Relaxed surfaces of InScS3 (I41/amd)

Miller indices refer to the conventional cell with roughly a = 7.6 Å, c = 32.0 Å. A slab's termination, or an adsorbate's site, needn't be the most stable one. Unless it was free, the lattice is the bulk crystal's, which may come from another functional.

A (001) slab (8 In, 24 S and 8 Sc atoms), relaxed in r2SCAN+rVV10:
40
Lattice="7.5993 0 0 0 7.5993 0 0 0 28.4088" pbc="T T F"
S 3.8 0.239 7.328
S 3.8 3.561 7.328
S 0 0.175 7.639
S 0 3.625 7.639
Sc 1.862 1.9 7.787
Sc 5.737 1.9 7.787
In 3.8 5.699 8.536
In 0 3.878 10.176
S 1.895 5.699 10.213
S 5.704 5.699 10.213
In 0 7.521 10.176
S 1.805 1.9 10.271
S 5.794 1.9 10.271
In 3.8 1.9 11.722
S 0 3.932 12.747
S 0 7.467 12.747
Sc 1.759 5.699 12.839
Sc 5.84 5.699 12.839
S 3.8 3.983 12.992
S 3.8 7.416 12.992
S 2.084 5.699 15.417
S 5.516 5.699 15.417
Sc 3.8 0.141 15.57
Sc 3.8 3.659 15.57
S 2.032 1.9 15.662
S 5.567 1.9 15.662
In 0 5.699 16.687
S 0 0.095 18.138
S 0 3.705 18.138
S 3.8 0.004 18.196
In 1.978 1.9 18.233
In 5.621 1.9 18.233
S 3.8 3.795 18.196
In 3.8 5.699 19.873
Sc 0 0.038 20.621
Sc 0 3.762 20.621
S 1.725 1.9 20.77
S 5.875 1.9 20.77
S 1.661 5.699 21.08
S 5.938 5.699 21.08

A (110) slab (16 In, 48 S and 16 Sc atoms), relaxed in r2SCAN+rVV10:
80
Lattice="10.747 0 0 -5.3735 15.9854 0 0 0 25.9016" pbc="T T F"
S 0.226 15.83 7.347
S 2.442 2.463 7.533
S 10.299 0.147 7.551
S 0.261 5.237 7.635
S 4.982 5.465 7.641
S 8.138 3.007 7.8
In 7.836 0.547 7.873
Sc -0.109 2.712 7.948
Sc 2.726 4.854 7.979
In 4.215 1.26 8.763
Sc 5.401 5.51 9.983
In 5.369 15.793 10.033
In -0.039 5.411 10.134
S 5.278 8.082 10.057
S -0.156 13.098 10.074
S -2.543 10.723 10.17
S -2.743 15.803 10.203
S 5.437 2.854 10.306
Sc 8.033 2.877 10.307
S 8.131 0.181 10.395
S -0.151 2.758 10.395
S 2.726 5.51 10.375
S 0.158 8.001 10.378
S 5.573 13.305 10.351
S 8.011 5.418 10.457
S 2.478 10.607 10.466
In 2.808 8.092 10.64
Sc -2.666 13.19 10.634
Sc -0.035 10.628 10.681
In 1.275 14.466 11.481
In 6.686 9.388 11.58
S 0.014 0.011 12.742
S 5.262 0.127 12.734
S 2.729 2.65 12.802
S 5.414 5.338 12.773
S -0.149 5.451 12.838
In 2.613 0.099 12.871
Sc 5.261 2.765 12.921
S 7.879 2.824 12.909
Sc 5.299 13.387 12.859
Sc 7.986 5.395 13.042
In -0.074 8.092 13.031
Sc 2.574 10.758 12.981
S 5.193 10.817 12.992
S 0.042 10.643 13.1
S 2.727 13.33 13.129
S -2.836 13.443 13.064
S -2.673 8.004 13.16
S 2.575 8.12 13.168
In 9.372 1.396 14.322
In 3.962 6.474 14.421
Sc 2.651 2.635 15.221
In 5.495 0.099 15.261
Sc 0.021 5.197 15.268
S 5.164 2.614 15.436
S 5.325 13.41 15.445
S 2.845 0.008 15.523
S 5.444 8.173 15.507
S -2.838 10.751 15.507
S 0.04 13.503 15.526
S 8.259 5.312 15.551
S 2.751 10.847 15.596
Sc 5.346 10.87 15.594
S 0.143 2.73 15.732
S -0.056 7.811 15.699
S 7.965 0.089 15.844
S 2.531 5.106 15.827
In -2.726 13.404 15.768
In 8.056 7.8 15.869
Sc 2.714 13.502 15.919
In 1.528 9.253 17.139
Sc 0.04 12.847 17.923
In 5.15 8.54 18.029
Sc -2.795 10.705 17.954
S 5.451 11 18.101
S -2.426 13.23 18.267
S 2.296 13.458 18.261
S 7.612 8.14 18.351
S -0.244 10.455 18.368
S 2.913 7.837 18.554

A (112) slab (16 In, 48 S and 16 Sc atoms), relaxed in r2SCAN+rVV10 with the first 28 atoms held:
80
Lattice="10.747 0 0 0 16.8644 0 0 0 24.3838" pbc="T T F"
S 0.127 0.862 10.238
S 5.246 9.294 10.238
Sc 10.643 3.372 10.838
Sc 5.477 11.804 10.838
S 8.146 3.463 10.887
S 7.974 11.896 10.887
S 2.559 3.209 11.027
S 2.814 11.641 11.027
S 10.706 5.83 11.73
S 5.415 14.262 11.73
S 5.415 5.898 11.84
In 8.06 5.864 11.785
In 8.06 14.296 11.785
S 10.706 14.33 11.84
S 2.559 0.087 12.543
S 2.814 8.519 12.543
S 7.974 8.265 12.683
Sc 5.477 8.356 12.732
S 8.146 16.697 12.683
Sc 10.643 16.788 12.732
S 0.127 2.434 13.333
S 5.246 10.866 13.333
In 1.343 6.817 13.523
In 4.03 15.249 13.523
Sc 2.79 2.45 13.581
S 5.287 2.552 13.598
Sc 2.583 10.882 13.581
S 0.086 10.984 13.598
S 3.083 1.621 7.647
S 7.869 1.867 7.64
S 2.291 10.053 7.647
S 8.252 10.299 7.64
Sc 5.352 2.062 8.044
Sc 0.022 10.494 8.044
S 5.551 4.488 8.267
S 10.57 12.92 8.267
S 10.569 4.326 8.468
S 5.551 12.758 8.468
Sc 8.068 4.209 8.553
Sc 8.052 12.641 8.553
S 2.608 6.861 8.97
S 2.766 15.294 8.97
S 8.238 6.783 9.291
S 7.882 15.216 9.291
In 0.141 6.681 9.383
In 5.232 15.113 9.383
In 8.208 0.809 9.919
Sc 2.721 0.851 9.894
In 7.913 9.241 9.919
Sc 2.652 9.283 9.894
S 5.428 0.755 10.144
In 3.911 5.072 10.052
S 10.693 9.187 10.144
In 1.462 13.504 10.052
S 2.769 4.95 14.282
S 2.604 13.382 14.282
S 8.08 5.081 14.393
S 8.04 13.513 14.393
In 5.438 4.956 14.602
In 10.683 13.388 14.602
S 5.607 7.453 15.09
Sc 8.126 7.696 15.069
S 10.513 15.885 15.09
Sc 7.994 16.128 15.069
In 9.578 3.21 15.37
S 10.645 7.594 15.368
In 6.543 11.642 15.37
S 5.475 16.026 15.368
S 2.771 1.421 15.83
Sc 5.308 1.706 15.84
S 2.603 9.853 15.83
Sc 0.065 10.139 15.84
S 7.893 1.519 16.15
S 8.227 9.951 16.15
In 2.473 3.785 16.577
In 2.901 12.218 16.577
S 4.93 4.035 17.007
S 0.444 12.467 17.007
S 0.169 4.103 17.217
S 5.204 12.535 17.217

A (211) slab (32 In, 96 S and 32 Sc atoms), relaxed in r2SCAN+rVV10 with the first 60 atoms held:
160
Lattice="16.8644 0 0 -5.1365 16.1976 0 0 0 28.423" pbc="T T F"
Sc 4.228 2.986 11.674
S 12.644 12.004 11.844
S 6.686 3.848 11.912
S 15.186 3.952 11.948
S 4.212 11.977 11.922
In 0.953 0.302 12.045
Sc -1.722 12.755 12.042
Sc 6.71 12.686 12.238
Sc 0.78 4.773 12.303
S 3.29 5.416 12.284
S 11.841 5.652 12.411
S 9.073 13.742 12.364
S 0.641 13.658 12.604
In 14.296 6.316 12.736
S 5.951 15.172 12.867
S -0.113 6.98 13.061
S -2.482 15.088 13.107
S 8.438 7.217 13.187
Sc 10.948 7.86 13.169
Sc -0.119 16.144 13.234
In 10.775 12.33 13.427
Sc 8.313 16.075 13.429
S 7.516 0.656 13.549
S 13.406 8.68 13.523
S 15.948 0.628 13.627
S 5.042 8.784 13.56
Sc 7.5 9.646 13.797
S 4.319 2.204 14.046
S 12.752 2.147 14.209
S 10.01 10.136 14.214
In 4.055 6.634 14.272
S 1.696 10.4 14.263
In 6.72 3.022 14.426
In 15.152 3.022 14.426
In 4.152 11.121 14.426
S 0.688 3.898 14.642
S 6.607 11.843 14.588
S -1.707 12.106 14.637
In 4.248 15.608 14.579
S 9.121 3.841 14.805
Sc 0.803 12.596 15.054
S 14.356 5.416 15.224
S 5.924 5.389 15.302
S 3.262 13.458 15.291
S 11.762 13.562 15.328
Sc -0.01 6.167 15.422
In -2.472 9.912 15.424
Sc 8.422 6.099 15.617
S 10.785 7.154 15.744
Sc -2.644 14.383 15.682
S -0.134 15.025 15.664
S 8.416 15.262 15.79
S 2.353 7.07 15.984
In 10.872 15.926 16.115
S 7.663 8.585 16.247
S 1.599 0.393 16.44
Sc 12.66 1.272 16.548
S -0.769 8.5 16.487
S 10.15 0.629 16.567
Sc 1.593 9.556 16.613
S 9.72 15.24 7.387
S 3.645 7.464 7.502
S 8.23 8.716 7.608
S 2.343 0.893 7.865
S 10.327 0.644 7.95
In 16.76 0.268 8.098
In 5.883 8.424 8.087
S 0.054 8.969 8.082
In 7.783 0.222 8.157
S -0.721 2.667 8.381
Sc 2.512 9.529 8.54
S -3.31 10.601 8.566
In -0.552 15.821 8.605
S 7.508 2.6 8.775
S 12.426 4.041 8.826
S 4.827 10.575 8.774
S 1.549 11.984 8.786
S 10.083 12.182 8.836
Sc 10.06 2.932 9.047
Sc 1.724 3.121 8.981
Sc -0.826 11.118 9.025
S 4.024 3.917 9.212
S 9.443 5.481 9.432
In 12.479 12.689 9.429
In 9.14 9.994 9.479
S -1.736 13.559 9.547
S 0.922 5.525 9.744
Sc 9.104 14.455 9.675
Sc 3.392 6.237 9.795
S 6.751 13.703 9.818
In 14.206 2.772 9.962
Sc 11.764 6.133 10.072
S 11.721 15.084 10.24
S 5.781 7.205 10.349
S 14.303 7.254 10.28
Sc 5.818 15.957 10.31
In -0.039 7.859 10.352
S 3.248 15.298 10.359
S 13.453 0.532 10.741
S 10.995 8.608 10.663
S 2.448 8.548 10.801
In 2.267 13.064 10.843
S 5.092 0.764 10.875
In 13.449 9.597 10.955
In 4.893 9.614 11.114
In 7.8 1.652 11.175
In 7.8 5.936 11.172
S 10.271 2.08 11.296
S 1.712 2.486 11.373
S -0.926 10.42 11.389
S 7.474 10.386 11.378
Sc 10.039 9.408 16.823
S 15.108 2.078 16.859
In 12.602 5.903 16.939
S 12.508 10.284 16.933
S 6.683 2.265 16.998
S 4.072 10.433 16.953
S 3.302 3.982 17.242
Sc 9.148 3.052 17.308
S 11.725 3.6 17.406
S 0.725 11.798 17.416
S 9.324 11.816 17.459
In 5.802 0.047 17.709
In 5.86 8.984 17.931
In 5.692 4.692 17.95
S 8.233 5.264 17.976
In 11.822 12.64 17.995
S -2.692 13.566 18.03
S 5.922 13.685 18.039
S -0.032 5.43 18.077
In 2.943 12.574 18.243
Sc 2.512 6.163 18.427
In 8.374 14.117 18.539
S 10.795 14.971 18.553
Sc -3.506 15.844 18.73
S 4.883 6.961 18.77
S 2.556 15.052 18.757
Sc 4.908 15.949 18.841
S 13.477 6.935 18.888
Sc -0.914 7.819 18.923
S 1.513 8.419 18.948
S 12.587 0.39 19.026
In -0.949 3.24 18.969
S 10.219 8.698 19.145
S 3.984 0.37 19.328
Sc 3.124 2.751 19.32
In 12.724 9.411 19.411
S 9.611 2.056 19.693
Sc 12.056 2.671 19.686
Sc 9.352 10.988 19.819
S 0.859 1.81 19.869
S 6.969 9.971 19.866
Sc 6.001 12.205 20.022
S -1.868 9.573 20.252
S 11.737 11.648 20.314
S 5.044 3.949 20.437
S 14.096 3.606 20.516
S 3.675 12.095 20.511
S 3.163 4.85 20.663
S 8.229 13.073 20.832
